Relaxed structures from a DFT study of these cases:
- a 2-atom Zn cluster on bare monoclinic HfO2(-111)
- a single Zn adatom on bare monoclinic HfO2(-111)
- a 3-atom Zn cluster on bare monoclinic HfO2(-111)
- a 4-atom Zn cluster on bare monoclinic HfO2(-111)
- a 5-atom Zn cluster on bare monoclinic HfO2(-111)
- a 6-atom Zn cluster on bare monoclinic HfO2(-111)

They can include metastable forms and reference structures, such as a clean host or a free molecule. Learned potentials proposed many of the starting structures, and made any amorphous part.

A slab (Hf36O72Zn6), relaxed in r2SCAN+rVV10 with the first 36 atoms held:
114
Lattice="11.8704 0 0 -4.9449 11.0328 0 0 0 27.3" pbc="T T F"
O 7.924 3.174 2
O 2.319 6.852 2
O -3.286 10.529 2
O 10.59 0.416 2.448
O 4.985 4.093 2.448
O -0.62 7.771 2.448
O 4.385 0.5 2.553
O -1.22 4.177 2.553
O 5.045 7.855 2.553
O 8.164 0.628 2.949
Hf 9.442 2.306 2.904
O 2.559 4.306 2.949
Hf 3.837 5.984 2.904
O -3.046 7.983 2.949
Hf -1.768 9.662 2.904
O 1.771 1.988 3.136
O 8.036 5.665 3.136
O 2.431 9.343 3.136
Hf 3.79 2.556 3.16
Hf -1.815 6.234 3.16
Hf 4.451 9.911 3.16
Hf 6.25 0.095 3.445
Hf 0.579 0.316 3.425
Hf 0.645 3.772 3.445
Hf 6.844 3.994 3.425
Hf 6.91 7.45 3.445
Hf 1.239 7.671 3.425
O 5.826 2.098 3.943
O 0.221 5.776 3.943
O 6.486 9.454 3.943
O -0.571 2.208 4.154
O 5.695 5.886 4.154
O 0.09 9.564 4.154
O 8.513 3.06 4.492
O 2.908 6.738 4.492
O -2.697 10.416 4.492
O 3.732 2.908 5.138
O -1.875 6.573 5.122
O 4.397 10.241 5.131
O 6.636 0.18 5.5
O 1.035 3.837 5.505
O 7.296 7.537 5.495
O 0.236 0.267 5.73
O 6.494 3.945 5.736
O 0.884 7.628 5.727
Hf 5.472 2.037 6.039
Hf -0.105 5.701 6.046
Hf 6.145 9.374 6.032
O 4.21 0.429 6.177
O -1.378 4.098 6.221
O 4.874 7.788 6.213
Hf -0.284 2.24 6.275
Hf 5.984 5.928 6.287
Hf 0.371 9.599 6.273
O 9.632 1.673 6.545
Hf 8.539 3.534 6.488
Hf 2.92 7.188 6.492
Hf -2.669 10.891 6.483
O 4.058 5.352 6.583
O -1.566 9.037 6.588
Hf 8.374 0.091 6.728
Hf -2.834 7.43 6.736
Hf 2.772 3.779 6.783
O 8.034 5.509 7.049
O 2.423 9.187 7.045
O 1.765 1.838 7.072
O 1.643 5.604 7.24
O 7.219 1.928 7.277
O -3.989 9.277 7.283
O -1.138 6.56 7.6
O 5.2 10.271 7.639
O 4.502 2.859 7.664
O -0.305 2.589 8.312
O 6.072 6.455 8.285
O 0.435 10.149 8.284
O 8.841 3.567 8.613
O 3.237 7.282 8.639
O -2.375 10.924 8.604
O 8.036 0.01 8.81
O 2.395 3.675 8.885
O -3.162 7.357 8.854
Hf 2.107 9.104 9.248
Hf 1.449 1.756 9.287
Hf 7.607 1.989 9.332
Hf 7.685 5.437 9.312
O 0.81 7.511 9.311
Hf -3.59 9.36 9.333
Hf 2.029 5.716 9.448
O 0.035 5.103 9.535
O 6.509 3.771 9.596
Hf -1.139 6.885 9.591
Hf 5.151 10.632 9.601
O 0.257 0.124 9.7
Hf 4.485 3.204 9.663
Hf -1.218 3.502 9.832
Hf 5.048 7.235 9.838
O 6.379 8.84 9.848
O 5.736 1.427 9.911
O 4.068 5.231 9.93
Hf -0.55 10.819 9.859
O 9.48 1.606 10.227
O -1.723 8.991 10.217
O 3.264 1.605 10.297
O -2.348 5.33 10.316
O 3.95 9.119 10.261
O 0.379 2.672 10.82
O 6.579 6.217 10.819
O 0.972 9.835 10.826
Zn 5.279 5.629 12.232
Zn 0.861 6.095 12.179
Zn 3.182 7.062 12.16
Zn 1.227 3.678 12.293
Zn 1.191 8.528 12.289
Zn 3.625 3.902 12.645

A slab (Hf36O72Zn6), relaxed in r2SCAN+rVV10 with the first 36 atoms held:
114
Lattice="11.8704 0 0 -4.9449 11.0328 0 0 0 27.3" pbc="T T F"
O 7.924 3.174 2
O 2.319 6.852 2
O -3.286 10.529 2
O 10.59 0.416 2.448
O 4.985 4.093 2.448
O -0.62 7.771 2.448
O 4.385 0.5 2.553
O -1.22 4.177 2.553
O 5.045 7.855 2.553
O 8.164 0.628 2.949
Hf 9.442 2.306 2.904
O 2.559 4.306 2.949
Hf 3.837 5.984 2.904
O -3.046 7.983 2.949
Hf -1.768 9.662 2.904
O 1.771 1.988 3.136
O 8.036 5.665 3.136
O 2.431 9.343 3.136
Hf 3.79 2.556 3.16
Hf -1.815 6.234 3.16
Hf 4.451 9.911 3.16
Hf 6.25 0.095 3.445
Hf 0.579 0.316 3.425
Hf 0.645 3.772 3.445
Hf 6.844 3.994 3.425
Hf 6.91 7.45 3.445
Hf 1.239 7.671 3.425
O 5.826 2.098 3.943
O 0.221 5.776 3.943
O 6.486 9.454 3.943
O -0.571 2.208 4.154
O 5.695 5.886 4.154
O 0.09 9.564 4.154
O 8.513 3.06 4.492
O 2.908 6.738 4.492
O -2.697 10.416 4.492
O 3.733 2.909 5.136
O -1.873 6.574 5.129
O 4.399 10.243 5.129
O 6.635 0.182 5.496
O 1.035 3.84 5.505
O 7.301 7.536 5.496
O 0.233 0.263 5.732
O 6.494 3.947 5.735
O 0.883 7.624 5.728
Hf 5.472 2.034 6.034
Hf 6.149 9.37 6.032
Hf -0.113 5.704 6.055
O 4.208 0.429 6.176
O -1.382 4.099 6.216
O 4.87 7.789 6.206
Hf -0.282 2.24 6.275
Hf 5.986 5.929 6.282
Hf 0.367 9.598 6.268
O 9.634 1.672 6.547
Hf 8.538 3.535 6.487
Hf 2.921 7.189 6.49
Hf -2.672 10.89 6.486
O 4.059 5.353 6.58
O -1.566 9.036 6.585
Hf 8.375 0.094 6.721
Hf 2.769 3.776 6.776
Hf -2.824 7.425 6.756
O 2.419 9.191 7.034
O 1.764 1.837 7.065
O 8.038 5.507 7.056
O 1.645 5.602 7.25
O 7.214 1.928 7.273
O -3.988 9.272 7.288
O -1.122 6.559 7.628
O 5.193 10.262 7.638
O 4.499 2.857 7.658
O -0.304 2.611 8.303
O 6.089 6.48 8.271
O 0.424 10.142 8.281
O 8.829 3.561 8.61
O 3.23 7.296 8.636
O -2.376 10.926 8.606
O 8.03 0.012 8.8
O 2.386 3.666 8.874
O -3.16 7.358 8.873
Hf 2.1 9.114 9.228
Hf 1.438 1.76 9.301
Hf 7.6 1.988 9.328
Hf 7.678 5.438 9.315
Hf -3.591 9.36 9.336
Hf 2.029 5.697 9.432
O 0.839 7.496 9.354
Hf 4.475 3.2 9.646
O 6.503 3.77 9.615
O 0.05 5.089 9.576
Hf 5.143 10.63 9.598
O 0.245 0.121 9.675
Hf -1.131 6.885 9.654
Hf -1.233 3.494 9.83
O 4.098 5.24 9.819
Hf 5.043 7.249 9.811
O 5.725 1.428 9.899
O 6.375 8.847 9.855
Hf -0.56 10.821 9.859
O 9.467 1.6 10.221
O -1.727 9 10.229
O 3.255 1.61 10.31
O -2.365 5.323 10.305
O 3.933 9.117 10.253
O 0.331 2.619 10.814
O 6.55 6.221 10.824
O 0.969 9.841 10.816
Zn 5.207 5.621 12.17
Zn 0.517 6.13 12.236
Zn 3.111 7.091 12.225
Zn 3.092 4.468 12.295
Zn 1.2 8.542 12.284
Zn 0.779 3.723 12.409

A slab (Hf36O72Zn6), relaxed in r2SCAN+rVV10 with the first 36 atoms held:
114
Lattice="11.8704 0 0 -4.9449 11.0328 0 0 0 27.3" pbc="T T F"
O 7.924 3.174 2
O 2.319 6.852 2
O -3.286 10.529 2
O 10.59 0.416 2.448
O 4.985 4.093 2.448
O -0.62 7.771 2.448
O 4.385 0.5 2.553
O -1.22 4.177 2.553
O 5.045 7.855 2.553
O 8.164 0.628 2.949
Hf 9.442 2.306 2.904
O 2.559 4.306 2.949
Hf 3.837 5.984 2.904
O -3.046 7.983 2.949
Hf -1.768 9.662 2.904
O 1.771 1.988 3.136
O 8.036 5.665 3.136
O 2.431 9.343 3.136
Hf 3.79 2.556 3.16
Hf -1.815 6.234 3.16
Hf 4.451 9.911 3.16
Hf 6.25 0.095 3.445
Hf 0.579 0.316 3.425
Hf 0.645 3.772 3.445
Hf 6.844 3.994 3.425
Hf 6.91 7.45 3.445
Hf 1.239 7.671 3.425
O 5.826 2.098 3.943
O 0.221 5.776 3.943
O 6.486 9.454 3.943
O -0.571 2.208 4.154
O 5.695 5.886 4.154
O 0.09 9.564 4.154
O 8.513 3.06 4.492
O 2.908 6.738 4.492
O -2.697 10.416 4.492
O 3.734 2.908 5.134
O -1.871 6.578 5.13
O 4.399 10.245 5.129
O 6.636 0.183 5.495
O 1.034 3.842 5.504
O 7.303 7.535 5.498
O 0.231 0.263 5.733
O 6.494 3.947 5.736
O 0.882 7.625 5.728
Hf 5.475 2.032 6.031
Hf 6.15 9.37 6.032
Hf -0.115 5.706 6.056
O 4.207 0.43 6.174
O -1.385 4.099 6.204
O 4.87 7.789 6.2
Hf -0.282 2.243 6.275
Hf 5.986 5.931 6.284
Hf 0.366 9.598 6.268
Hf 8.539 3.537 6.488
Hf 2.922 7.193 6.488
Hf -2.673 10.891 6.485
O 9.638 1.672 6.559
O 4.058 5.354 6.579
O -1.565 9.034 6.594
Hf 8.375 0.092 6.723
Hf 2.769 3.778 6.769
Hf -2.821 7.422 6.762
O 2.416 9.193 7.034
O 1.76 1.836 7.06
O 8.039 5.506 7.058
O 1.644 5.604 7.247
O 7.217 1.928 7.274
O -3.989 9.274 7.287
O -1.121 6.545 7.641
O 5.189 10.255 7.64
O 4.502 2.855 7.652
O -0.294 2.651 8.302
O 6.09 6.482 8.272
O 0.423 10.143 8.278
O 8.834 3.562 8.61
O 3.233 7.307 8.634
O -2.379 10.932 8.605
O 8.033 0.012 8.806
O 2.384 3.666 8.858
O -3.163 7.365 8.877
Hf 2.092 9.119 9.234
Hf 1.444 1.768 9.298
Hf 7.605 1.991 9.327
Hf 7.675 5.442 9.316
Hf -3.6 9.367 9.332
Hf 2.03 5.699 9.418
O 0.843 7.496 9.368
Hf 4.481 3.197 9.63
O 6.511 3.769 9.622
Hf 5.14 10.629 9.6
O 0.235 0.131 9.653
O 0.066 5.11 9.673
Hf -1.136 6.906 9.677
Hf -1.233 3.497 9.839
O 4.111 5.226 9.784
Hf 5.033 7.245 9.814
O 5.729 1.427 9.892
O 6.367 8.85 9.862
Hf -0.562 10.827 9.856
O 9.476 1.607 10.22
O -1.737 9.011 10.225
O 3.258 1.624 10.311
O -2.37 5.328 10.3
O 3.925 9.118 10.275
O 0.344 2.614 10.814
O 6.548 6.229 10.83
O 0.951 9.837 10.81
Zn 2.992 4.908 12.082
Zn 5.257 5.618 12.217
Zn 0.779 3.861 12.289
Zn 3.218 7.408 12.32
Zn 1.079 8.472 12.257
Zn 0.162 6.179 12.388

A slab (Hf36O72Zn6), relaxed in r2SCAN+rVV10 with the first 36 atoms held:
114
Lattice="11.8704 0 0 -4.9449 11.0328 0 0 0 27.3" pbc="T T F"
O 7.924 3.174 2
O 2.319 6.852 2
O -3.286 10.529 2
O 10.59 0.416 2.448
O 4.985 4.093 2.448
O -0.62 7.771 2.448
O 4.385 0.5 2.553
O -1.22 4.177 2.553
O 5.045 7.855 2.553
O 8.164 0.628 2.949
Hf 9.442 2.306 2.904
O 2.559 4.306 2.949
Hf 3.837 5.984 2.904
O -3.046 7.983 2.949
Hf -1.768 9.662 2.904
O 1.771 1.988 3.136
O 8.036 5.665 3.136
O 2.431 9.343 3.136
Hf 3.79 2.556 3.16
Hf -1.815 6.234 3.16
Hf 4.451 9.911 3.16
Hf 6.25 0.095 3.445
Hf 0.579 0.316 3.425
Hf 0.645 3.772 3.445
Hf 6.844 3.994 3.425
Hf 6.91 7.45 3.445
Hf 1.239 7.671 3.425
O 5.826 2.098 3.943
O 0.221 5.776 3.943
O 6.486 9.454 3.943
O -0.571 2.208 4.154
O 5.695 5.886 4.154
O 0.09 9.564 4.154
O 8.513 3.06 4.492
O 2.908 6.738 4.492
O -2.697 10.416 4.492
O 3.739 2.886 5.129
O -1.873 6.586 5.135
O 4.393 10.253 5.129
O 6.641 0.18 5.497
O 1.03 3.858 5.496
O 7.3 7.516 5.504
O 0.222 0.269 5.728
O 6.498 3.94 5.733
O 0.888 7.624 5.736
Hf 5.49 2.014 6.031
Hf -0.133 5.712 6.034
Hf 6.153 9.382 6.056
O 4.211 0.434 6.209
O -1.397 4.108 6.175
O 4.884 7.777 6.216
Hf -0.293 2.242 6.268
Hf 5.984 5.918 6.275
Hf 0.383 9.607 6.283
Hf 8.538 3.533 6.485
O 4.028 5.349 6.544
Hf 2.933 7.212 6.487
Hf -2.684 10.865 6.49
O 9.644 1.681 6.588
O -1.546 9.03 6.581
Hf 2.77 3.771 6.72
Hf 8.387 0.068 6.758
Hf -2.837 7.455 6.774
O 1.76 1.833 7.035
O 8.031 5.514 7.065
O 2.435 9.185 7.055
O -3.959 9.279 7.246
O 7.222 1.917 7.289
O 1.609 5.606 7.273
O 4.531 2.903 7.638
O 5.144 10.236 7.63
O -1.107 6.532 7.659
O -0.237 2.782 8.28
O 5.967 6.294 8.3
O 0.483 10.153 8.272
O 8.835 3.57 8.605
O 3.225 7.235 8.609
O -2.372 10.972 8.64
O 2.423 3.688 8.798
O 8.05 0.002 8.876
O -3.218 7.344 8.871
Hf 1.44 1.757 9.226
Hf 7.62 2.003 9.336
Hf 7.704 5.435 9.298
Hf 1.994 5.663 9.327
Hf 2.071 9.114 9.316
O 0.184 0.136 9.366
Hf -3.577 9.373 9.432
Hf 4.484 3.278 9.597
Hf -1.13 6.876 9.642
O 0.899 7.445 9.612
O 6.318 8.761 9.579
O 6.511 3.796 9.672
Hf 5.137 10.558 9.661
Hf 5.03 7.169 9.829
O -1.511 8.915 9.836
Hf -0.557 10.928 9.815
O 5.716 1.49 9.859
Hf -1.221 3.464 9.858
O 0.12 5.104 9.9
O 9.485 1.645 10.228
O 3.861 5.274 10.222
O 3.274 1.765 10.256
O -2.349 5.292 10.311
O 3.902 8.996 10.304
O 0.309 2.485 10.812
O 6.596 6.289 10.808
O 0.948 9.896 10.824
Zn -0.412 9.281 12.167
Zn 6.815 9.796 12.207
Zn 0.53 1.177 12.277
Zn -2.592 8.241 12.265
Zn -2.428 10.857 12.259
Zn 6.999 7.375 12.424

A slab (Hf36O72Zn6), relaxed in r2SCAN+rVV10 with the first 36 atoms held:
114
Lattice="11.8704 0 0 -4.9449 11.0328 0 0 0 27.3" pbc="T T F"
O 7.924 3.174 2
O 2.319 6.852 2
O -3.286 10.529 2
O 10.59 0.416 2.448
O 4.985 4.093 2.448
O -0.62 7.771 2.448
O 4.385 0.5 2.553
O -1.22 4.177 2.553
O 5.045 7.855 2.553
O 8.164 0.628 2.949
Hf 9.442 2.306 2.904
O 2.559 4.306 2.949
Hf 3.837 5.984 2.904
O -3.046 7.983 2.949
Hf -1.768 9.662 2.904
O 1.771 1.988 3.136
O 8.036 5.665 3.136
O 2.431 9.343 3.136
Hf 3.79 2.556 3.16
Hf -1.815 6.234 3.16
Hf 4.451 9.911 3.16
Hf 6.25 0.095 3.445
Hf 0.579 0.316 3.425
Hf 0.645 3.772 3.445
Hf 6.844 3.994 3.425
Hf 6.91 7.45 3.445
Hf 1.239 7.671 3.425
O 5.826 2.098 3.943
O 0.221 5.776 3.943
O 6.486 9.454 3.943
O -0.571 2.208 4.154
O 5.695 5.886 4.154
O 0.09 9.564 4.154
O 8.513 3.06 4.492
O 2.908 6.738 4.492
O -2.697 10.416 4.492
O 3.738 2.893 5.131
O -1.875 6.576 5.132
O 4.394 10.242 5.128
O 6.636 0.18 5.497
O 1.032 3.858 5.498
O 7.301 7.527 5.504
O 0.224 0.265 5.732
O 6.495 3.941 5.727
O 0.885 7.623 5.738
Hf 5.482 2.021 6.032
Hf -0.126 5.707 6.034
Hf 6.158 9.376 6.037
O 4.209 0.434 6.203
O -1.391 4.102 6.193
O 4.885 7.778 6.219
Hf -0.281 2.241 6.276
Hf 5.976 5.915 6.273
Hf 0.37 9.607 6.298
Hf 8.542 3.527 6.482
Hf 2.931 7.206 6.488
Hf -2.681 10.889 6.504
O 9.641 1.671 6.57
O 4.036 5.348 6.556
O -1.561 9.035 6.577
Hf 8.373 0.08 6.731
Hf 2.766 3.758 6.741
Hf -2.832 7.453 6.766
O 1.766 1.842 7.038
O 2.431 9.184 7.049
O 8.02 5.506 7.056
O 7.217 1.919 7.279
O 1.625 5.604 7.274
O -3.979 9.285 7.275
O 4.536 2.905 7.645
O -1.117 6.538 7.633
O 5.159 10.24 7.622
O -0.263 2.708 8.285
O 5.977 6.313 8.316
O 0.451 10.141 8.291
O 8.809 3.567 8.603
O 3.255 7.246 8.615
O -2.378 10.964 8.649
O 8.039 0.001 8.831
O 2.435 3.696 8.826
O -3.232 7.326 8.849
Hf 1.41 1.78 9.346
Hf 7.606 1.997 9.332
Hf 7.719 5.403 9.261
Hf 2.01 5.679 9.341
Hf 2.079 9.123 9.281
Hf -3.583 9.381 9.397
O 0.18 0.12 9.543
O 0.896 7.464 9.511
Hf 4.477 3.251 9.612
Hf -1.124 6.859 9.622
Hf 5.12 10.573 9.588
O 6.502 3.802 9.698
O 6.319 8.806 9.734
O 0.105 5.107 9.764
Hf 5.048 7.159 9.849
O -1.522 8.873 9.821
O 5.709 1.474 9.853
Hf -1.184 3.444 9.884
Hf -0.591 10.894 9.885
O 9.468 1.602 10.213
O 3.902 5.293 10.229
O 3.285 1.747 10.296
O -2.363 5.297 10.313
O 3.915 9.023 10.315
O 0.33 2.581 10.783
O 6.687 6.362 10.839
O 1.005 9.931 10.816
Zn 7.95 7.527 11.748
Zn -2.287 9.458 11.982
Zn 0.197 8.924 12.284
Zn 0.576 6.375 12.641
Zn -1.777 6.874 13.054
Zn -0.03 7.807 14.569

A slab (Hf36O72Zn6), relaxed in r2SCAN+rVV10 with the first 36 atoms held:
114
Lattice="11.8704 0 0 -4.9449 11.0328 0 0 0 27.3" pbc="T T F"
O 7.924 3.174 2
O 2.319 6.852 2
O -3.286 10.529 2
O 10.59 0.416 2.448
O 4.985 4.093 2.448
O -0.62 7.771 2.448
O 4.385 0.5 2.553
O -1.22 4.177 2.553
O 5.045 7.855 2.553
O 8.164 0.628 2.949
Hf 9.442 2.306 2.904
O 2.559 4.306 2.949
Hf 3.837 5.984 2.904
O -3.046 7.983 2.949
Hf -1.768 9.662 2.904
O 1.771 1.988 3.136
O 8.036 5.665 3.136
O 2.431 9.343 3.136
Hf 3.79 2.556 3.16
Hf -1.815 6.234 3.16
Hf 4.451 9.911 3.16
Hf 6.25 0.095 3.445
Hf 0.579 0.316 3.425
Hf 0.645 3.772 3.445
Hf 6.844 3.994 3.425
Hf 6.91 7.45 3.445
Hf 1.239 7.671 3.425
O 5.826 2.098 3.943
O 0.221 5.776 3.943
O 6.486 9.454 3.943
O -0.571 2.208 4.154
O 5.695 5.886 4.154
O 0.09 9.564 4.154
O 8.513 3.06 4.492
O 2.908 6.738 4.492
O -2.697 10.416 4.492
O 3.734 2.88 5.133
O -1.875 6.573 5.134
O 4.391 10.251 5.12
O 6.635 0.187 5.5
O 1.035 3.851 5.497
O 7.296 7.516 5.502
O 0.226 0.272 5.731
O 6.5 3.947 5.726
O 0.887 7.623 5.738
Hf 5.487 2.021 6.03
Hf -0.125 5.707 6.027
Hf 6.159 9.381 6.045
O 4.218 0.431 6.223
O -1.39 4.107 6.188
O 4.884 7.777 6.227
Hf -0.284 2.242 6.279
Hf 5.98 5.914 6.277
Hf 0.366 9.611 6.3
Hf 8.541 3.549 6.492
O 4.022 5.349 6.54
Hf 2.931 7.208 6.479
Hf -2.681 10.866 6.503
O 9.648 1.691 6.593
O -1.558 9.021 6.561
Hf 8.383 0.09 6.731
Hf 2.77 3.761 6.734
Hf -2.844 7.452 6.763
O 2.414 9.197 7.045
O 1.769 1.825 7.059
O 8.023 5.519 7.074
O 7.222 1.938 7.283
O 1.608 5.593 7.276
O -3.963 9.278 7.252
O 4.546 2.925 7.636
O -1.09 6.543 7.646
O 5.131 10.241 7.588
O -0.214 2.783 8.291
O 5.953 6.253 8.318
O 0.388 10.048 8.334
O 8.835 3.589 8.619
O 3.205 7.235 8.588
O -2.324 10.944 8.639
O 8.04 0.006 8.836
O 2.431 3.678 8.819
O -3.198 7.354 8.847
Hf 2.04 9.099 9.243
O 0.171 0.131 9.323
Hf 1.471 1.732 9.279
Hf 7.603 2.01 9.333
Hf 7.702 5.47 9.344
Hf 2 5.656 9.332
Hf -3.561 9.377 9.443
Hf 4.499 3.26 9.601
Hf -1.12 6.869 9.612
O 6.282 8.787 9.568
Hf 5.118 10.562 9.588
O 6.527 3.815 9.743
O 0.905 7.435 9.655
O 5.702 1.474 9.841
Hf 5.019 7.155 9.826
Hf -1.211 3.456 9.852
O 0.133 5.081 9.913
O -1.521 8.836 10.025
Hf -0.604 10.852 9.974
O 9.476 1.645 10.195
O 3.868 5.294 10.227
O 3.304 1.774 10.275
O -2.334 5.328 10.334
O 3.872 8.995 10.271
O 0.253 2.382 10.839
O 6.653 6.455 10.827
O 1.109 9.992 10.849
Zn -0.213 0.735 11.917
Zn 7.074 8.232 11.881
Zn -2.908 10.292 12.027
Zn 2.551 10.249 12.202
Zn 4.929 9.73 12.666
Zn 7.171 9.932 13.681

A slab (Hf36O72Zn6), relaxed in r2SCAN+rVV10 with the first 36 atoms held:
114
Lattice="11.8704 0 0 -4.9449 11.0328 0 0 0 27.3" pbc="T T F"
O 7.924 3.174 2
O 2.319 6.852 2
O -3.286 10.529 2
O 10.59 0.416 2.448
O 4.985 4.093 2.448
O -0.62 7.771 2.448
O 4.385 0.5 2.553
O -1.22 4.177 2.553
O 5.045 7.855 2.553
O 8.164 0.628 2.949
Hf 9.442 2.306 2.904
O 2.559 4.306 2.949
Hf 3.837 5.984 2.904
O -3.046 7.983 2.949
Hf -1.768 9.662 2.904
O 1.771 1.988 3.136
O 8.036 5.665 3.136
O 2.431 9.343 3.136
Hf 3.79 2.556 3.16
Hf -1.815 6.234 3.16
Hf 4.451 9.911 3.16
Hf 6.25 0.095 3.445
Hf 0.579 0.316 3.425
Hf 0.645 3.772 3.445
Hf 6.844 3.994 3.425
Hf 6.91 7.45 3.445
Hf 1.239 7.671 3.425
O 5.826 2.098 3.943
O 0.221 5.776 3.943
O 6.486 9.454 3.943
O -0.571 2.208 4.154
O 5.695 5.886 4.154
O 0.09 9.564 4.154
O 8.513 3.06 4.492
O 2.908 6.738 4.492
O -2.697 10.416 4.492
O 3.733 2.91 5.138
O -1.874 6.574 5.121
O 4.399 10.243 5.13
O 6.637 0.18 5.499
O 1.036 3.836 5.504
O 7.297 7.537 5.494
O 0.236 0.267 5.73
O 6.494 3.946 5.736
O 0.884 7.628 5.726
Hf 5.472 2.036 6.039
Hf -0.105 5.7 6.046
Hf 6.146 9.373 6.032
O 4.21 0.43 6.174
O -1.379 4.099 6.219
O 4.873 7.788 6.209
Hf -0.283 2.24 6.276
Hf 5.985 5.928 6.286
Hf 0.371 9.599 6.272
O 9.634 1.671 6.548
Hf 8.54 3.534 6.488
Hf 2.921 7.188 6.492
Hf -2.668 10.891 6.483
O 4.062 5.351 6.587
O -1.564 9.037 6.59
Hf 8.374 0.092 6.726
Hf -2.833 7.431 6.737
Hf 2.772 3.78 6.782
O 2.425 9.186 7.042
O 1.768 1.837 7.072
O 8.036 5.508 7.05
O 1.645 5.604 7.237
O 7.22 1.928 7.277
O -3.988 9.277 7.284
O -1.139 6.558 7.599
O 5.198 10.267 7.639
O 4.501 2.856 7.663
O -0.301 2.594 8.31
O 6.078 6.464 8.282
O 0.438 10.154 8.283
O 8.844 3.566 8.612
O 3.24 7.282 8.636
O -2.372 10.923 8.602
O 8.036 0.009 8.807
O 2.396 3.675 8.885
O -3.16 7.358 8.855
Hf 2.111 9.103 9.243
Hf 1.454 1.755 9.287
Hf 7.609 1.987 9.332
Hf 7.689 5.437 9.312
O 0.814 7.51 9.303
Hf -3.587 9.36 9.333
Hf 2.033 5.715 9.446
O 0.036 5.101 9.534
O 6.51 3.771 9.588
Hf -1.135 6.884 9.592
Hf 5.154 10.632 9.6
O 0.257 0.126 9.688
Hf 4.488 3.205 9.661
Hf -1.217 3.502 9.831
Hf 5.051 7.238 9.835
O 5.739 1.427 9.919
O 4.075 5.232 9.923
O 6.384 8.842 9.86
Hf -0.548 10.819 9.858
O 9.482 1.602 10.226
O -1.721 8.992 10.219
O 3.268 1.603 10.296
O -2.346 5.33 10.314
O 3.953 9.118 10.256
O 0.378 2.667 10.82
O 6.579 6.214 10.819
O 0.975 9.829 10.825
Zn 5.273 5.622 12.216
Zn 0.855 6.093 12.176
Zn 3.182 7.052 12.171
Zn 1.2 3.69 12.288
Zn 1.202 8.512 12.269
Zn 3.587 3.939 12.625

A slab (Hf36O72Zn6), relaxed in r2SCAN+rVV10 with the first 36 atoms held:
114
Lattice="11.8704 0 0 -4.9449 11.0328 0 0 0 27.3" pbc="T T F"
O 7.924 3.174 2
O 2.319 6.852 2
O -3.286 10.529 2
O 10.59 0.416 2.448
O 4.985 4.093 2.448
O -0.62 7.771 2.448
O 4.385 0.5 2.553
O -1.22 4.177 2.553
O 5.045 7.855 2.553
O 8.164 0.628 2.949
Hf 9.442 2.306 2.904
O 2.559 4.306 2.949
Hf 3.837 5.984 2.904
O -3.046 7.983 2.949
Hf -1.768 9.662 2.904
O 1.771 1.988 3.136
O 8.036 5.665 3.136
O 2.431 9.343 3.136
Hf 3.79 2.556 3.16
Hf -1.815 6.234 3.16
Hf 4.451 9.911 3.16
Hf 6.25 0.095 3.445
Hf 0.579 0.316 3.425
Hf 0.645 3.772 3.445
Hf 6.844 3.994 3.425
Hf 6.91 7.45 3.445
Hf 1.239 7.671 3.425
O 5.826 2.098 3.943
O 0.221 5.776 3.943
O 6.486 9.454 3.943
O -0.571 2.208 4.154
O 5.695 5.886 4.154
O 0.09 9.564 4.154
O 8.513 3.06 4.492
O 2.908 6.738 4.492
O -2.697 10.416 4.492
O 3.733 2.91 5.136
O -1.873 6.573 5.128
O 4.399 10.242 5.129
O 6.635 0.181 5.497
O 1.035 3.839 5.505
O 7.301 7.536 5.496
O 0.234 0.264 5.732
O 6.495 3.947 5.735
O 0.885 7.626 5.727
Hf 5.473 2.034 6.036
Hf 6.149 9.37 6.033
Hf -0.111 5.705 6.056
O 4.209 0.43 6.172
O -1.38 4.1 6.218
O 4.871 7.789 6.203
Hf -0.282 2.24 6.275
Hf 5.987 5.929 6.282
Hf 0.367 9.598 6.268
O 9.634 1.671 6.549
Hf 8.54 3.534 6.487
Hf 2.923 7.189 6.49
Hf -2.67 10.891 6.485
O 4.062 5.352 6.589
O -1.566 9.037 6.588
Hf 8.375 0.093 6.719
Hf 2.771 3.776 6.776
Hf -2.825 7.425 6.753
O 2.419 9.189 7.036
O 1.765 1.835 7.069
O 8.039 5.505 7.056
O 1.648 5.604 7.245
O 7.216 1.929 7.272
O -3.986 9.273 7.287
O -1.125 6.561 7.624
O 5.19 10.257 7.639
O 4.499 2.855 7.66
O -0.301 2.604 8.303
O 6.092 6.479 8.27
O 0.428 10.146 8.28
O 8.829 3.561 8.61
O 3.233 7.295 8.637
O -2.373 10.924 8.605
O 8.03 0.012 8.799
O 2.389 3.668 8.875
O -3.156 7.359 8.871
Hf 2.104 9.115 9.229
Hf 1.443 1.758 9.298
Hf 7.599 1.986 9.329
Hf 7.683 5.439 9.313
Hf -3.59 9.358 9.336
Hf 2.03 5.698 9.433
O 0.842 7.498 9.354
Hf 4.478 3.204 9.649
O 6.505 3.771 9.608
O 0.049 5.087 9.571
Hf -1.126 6.883 9.647
Hf 5.146 10.633 9.598
O 0.247 0.122 9.664
Hf -1.234 3.495 9.826
O 4.094 5.244 9.846
Hf 5.048 7.252 9.812
O 5.727 1.429 9.911
O 6.379 8.848 9.874
Hf -0.559 10.82 9.858
O 9.468 1.599 10.222
O -1.726 9.001 10.233
O 3.26 1.611 10.307
O -2.359 5.323 10.303
O 3.938 9.117 10.252
O 0.336 2.623 10.813
O 6.557 6.218 10.82
O 0.969 9.836 10.817
Zn 5.22 5.615 12.166
Zn 0.593 6.12 12.211
Zn 3.112 4.456 12.32
Zn 3.147 7.116 12.252
Zn 1.188 8.529 12.271
Zn 0.791 3.712 12.4
